Relaxed structures: Amm2 BaTiO3(100) on Pm-3m SrZrO3(100)

1 cell of BaTiO3(100) on 1 of SrZrO3(100), with [01-1] along [010]; the film is strained by +3.3% and +3.0% in the plane and −1.8% along its normal. The learned potential PET-MAD placed the film on the substrate, for up to three pairs of terminations. DFT then relaxed up to 6 Å on each side of the interface, with the rest of the substrate held and the rest of the film rigid, and the same atoms of each slab alone.

The interface (5 Ba, 30 O, 5 Sr, 5 Ti and 5 Zr atoms), relaxed in r2SCAN+rVV10:
50
Lattice="4.1398 0 0 0 4.1398 0 0 0 51.2" pbc="T T F"
O 0.002 2.064 6.699
Zr 2.068 2.065 6.686
O 2.075 4.136 6.699
Sr 4.132 4.134 8.52
O 2.075 2.068 8.639
O 0.004 2.07 10.726
Zr 2.071 2.069 10.731
O 2.084 4.139 10.728
Sr 0 0 12.777
O 2.07 2.07 12.777
O 2.07 0 14.847
O 0 2.07 14.847
Zr 2.07 2.07 14.847
Sr 0 0 16.917
O 2.07 2.07 16.917
O 2.07 0 18.987
O 0 2.07 18.987
Zr 2.07 2.07 18.987
Sr 4.082 0.048 21.058
O 2.113 2.034 21.055
O 0.016 2.022 23.106
Zr 2.059 2.082 23.114
O 2.125 4.127 23.106
Sr 4.021 0.118 25.183
O 2.158 1.986 25.191
O 0.072 2.092 27.017
O 2.051 4.071 27.017
Ti 1.911 2.232 27.051
Ba 4.054 0.089 28.996
O 2.107 2.037 29.002
O 0.076 2.094 30.94
Ti 1.913 2.23 30.941
O 2.047 4.067 30.94
Ba 4.058 0.086 32.884
O 2.104 2.042 32.885
O 0.079 2.068 34.834
Ti 1.917 2.235 34.832
O 2.03 4.061 34.834
Ba 4.058 0.086 36.783
O 2.104 2.042 36.784
O 0.079 2.068 38.734
Ti 1.917 2.235 38.731
O 2.03 4.061 38.733
Ba 4.054 0.09 40.656
O 2.108 2.039 40.666
O 0.054 2.102 42.648
O 2.039 4.09 42.649
Ti 1.925 2.219 42.663
Ba 4.039 0.113 44.446
O 2.115 2.025 44.519

The strained slab of Amm2 BaTiO3(100) alone (5 Ba, 15 O and 5 Ti atoms), relaxed in r2SCAN+rVV10:
25
Lattice="4.1398 0 0 0 4.1398 0 0 0 30.72" pbc="T T F"
O 0.139 2.05 6.631
O 2.096 4.007 6.631
Ti 1.922 2.224 6.736
Ba 4.069 0.076 8.472
O 2.105 2.042 8.575
O 0.081 2.094 10.524
Ti 1.904 2.242 10.541
O 2.05 4.065 10.523
Ba 4.054 0.091 12.464
O 2.1 2.048 12.465
O 0.076 2.074 14.414
Ti 1.913 2.24 14.412
O 2.026 4.067 14.414
Ba 4.054 0.091 16.363
O 2.1 2.048 16.364
O 0.076 2.074 18.314
Ti 1.913 2.24 18.312
O 2.026 4.067 18.313
Ba 4.051 0.095 20.236
O 2.104 2.045 20.247
O 0.05 2.108 22.228
Ti 1.922 2.224 22.243
O 2.036 4.096 22.229
Ba 4.035 0.118 24.026
O 2.111 2.031 24.099

The interface (5 Ba, 30 O, 5 Sr, 5 Ti and 5 Zr atoms), relaxed in r2SCAN+rVV10:
50
Lattice="4.1398 0 0 0 4.1398 0 0 0 51.84" pbc="T T F"
O 2.052 2.053 6.797
Sr 0.012 0.011 7.108
Zr 2.069 2.069 8.822
O 4.137 2.063 8.879
O 2.067 4.137 8.879
O 2.069 2.069 10.954
Sr 0 4.137 11.015
O 2.07 0 13.01
O 0 2.07 13.01
Zr 2.07 2.07 13.01
Sr 0 0 15.08
O 2.07 2.07 15.08
O 2.07 0 17.15
O 0 2.07 17.15
Zr 2.07 2.07 17.15
Sr 0 0 19.22
O 2.07 2.07 19.22
O 0.009 2.046 21.282
Zr 2.068 2.071 21.285
O 2.101 4.134 21.284
Sr 4.084 0.041 23.352
O 2.106 2.047 23.354
O 2.083 0.002 25.367
O 0.004 2.066 25.368
Zr 2.059 2.083 25.406
Ba 4.098 0.045 27.502
O 2.115 2.033 27.538
O 0.095 2.075 29.454
Ti 1.932 2.213 29.463
O 2.07 4.053 29.454
Ba 4.074 0.072 31.409
O 2.127 2.023 31.411
O 0.098 2.053 33.353
Ti 1.936 2.22 33.351
O 2.048 4.046 33.353
Ba 4.077 0.07 35.303
O 2.123 2.027 35.304
O 0.098 2.053 37.253
Ti 1.936 2.22 37.251
O 2.048 4.046 37.253
Ba 4.077 0.07 39.202
O 2.123 2.027 39.203
O 0.109 2.071 41.144
Ti 1.924 2.221 41.127
O 2.075 4.041 41.144
O 2.124 2.023 43.089
Ba 4.087 0.06 43.197
Ti 1.943 2.206 44.935
O 0.165 2.033 45.045
O 2.115 3.988 45.046

The strained slab of Amm2 BaTiO3(100) alone (5 Ba, 15 O and 5 Ti atoms), relaxed in r2SCAN+rVV10:
25
Lattice="4.1398 0 0 0 4.1398 0 0 0 30.72" pbc="T T F"
O 2.131 2.022 6.615
Ba 4.055 0.097 6.692
O 0.072 2.093 8.492
Ti 1.944 2.207 8.473
O 2.057 4.08 8.492
Ba 4.075 0.077 10.492
O 2.124 2.032 10.469
O 0.097 2.058 12.408
Ti 1.935 2.225 12.405
O 2.048 4.051 12.407
Ba 4.076 0.076 14.357
O 2.122 2.032 14.358
O 0.097 2.058 16.307
Ti 1.935 2.225 16.305
O 2.048 4.051 16.307
Ba 4.076 0.076 18.256
O 2.122 2.032 18.257
O 0.108 2.076 20.198
Ti 1.924 2.226 20.181
O 2.075 4.046 20.198
O 2.124 2.028 22.143
Ba 4.086 0.066 22.251
Ti 1.943 2.211 23.989
O 0.164 2.038 24.099
O 2.115 3.993 24.1

The interface (5 Ba, 30 O, 5 Sr, 5 Ti and 5 Zr atoms), relaxed in r2SCAN+rVV10:
50
Lattice="4.1398 0 0 0 4.1398 0 0 0 51.84" pbc="T T F"
O 2.052 2.053 6.778
Sr 0.012 0.011 7.088
Zr 2.069 2.069 8.803
O 4.137 2.063 8.86
O 2.067 4.137 8.859
O 2.069 2.069 10.935
Sr 0 4.137 10.995
O 2.07 0 12.99
O 0 2.07 12.99
Zr 2.07 2.07 12.99
Sr 0 0 15.06
O 2.07 2.07 15.06
O 2.07 0 17.13
O 0 2.07 17.13
Zr 2.07 2.07 17.13
Sr 0 0 19.2
O 2.07 2.07 19.2
O 2.128 0.005 21.22
O 0.013 2.085 21.282
Zr 2.048 2.068 21.261
O 2.233 2.1 23.336
Sr 3.899 4.1 23.322
O 1.853 0.031 25.011
Zr 1.932 2.017 25.369
O 4.007 2.194 25.692
O 1.966 2.332 27.515
O 3.999 0.17 27.728
Ti 3.973 2.579 27.655
Ba 1.904 0.39 29.51
O 4.045 2.306 29.557
O 4.009 0.207 31.503
O 2.035 2.379 31.492
Ti 3.87 2.521 31.506
Ba 1.875 0.371 33.441
O 4.061 2.328 33.442
O 3.986 0.207 35.391
O 2.036 2.354 35.391
Ti 3.874 2.521 35.389
Ba 1.875 0.371 37.34
O 4.061 2.328 37.341
O 3.986 0.207 39.29
O 2.036 2.354 39.291
Ti 3.874 2.521 39.288
Ba 1.871 0.376 41.213
O 4.064 2.325 41.224
O 3.996 0.236 43.206
O 2.011 2.388 43.205
Ti 3.882 2.504 43.22
Ba 1.856 0.398 45.003
O 4.071 2.311 45.076
